Relaxed structures from a DFT study of the gas-phase silylation InCl3 + SiH2Cl2 → In(SiHCl2)Cl2 + HCl

They can include metastable forms and fragments. Learned potentials proposed many of the starting structures.

A free molecule (4 Cl, 1 H, 1 In and 1 Si atoms, singlet), relaxed in ωB97X-D3(BJ):
7
pbc="F F F"
In -0.628 1.181 0.088
Cl -0.773 2.515 -1.788
Cl -1.653 2.153 1.917
Cl -0.403 -2.235 -1.302
Si 0.514 -1.068 0.101
H 0.474 -1.776 1.395
Cl 2.468 -0.771 -0.41

The reactants' complex (5 Cl, 2 H, 1 In and 1 Si atoms, singlet), relaxed in ωB97X-D3(BJ):
9
pbc="F F F"
In 1.428 -1.313 -0.044
Cl 1.678 -3.331 1.014
Cl 1.33 -1.17 -2.339
Cl 2.031 0.638 1.053
Cl -1.169 -0.886 0.459
Si -1.163 1.183 0.074
H -0.2 1.401 -1.011
H -0.895 1.858 1.348
Cl -3.041 1.62 -0.555
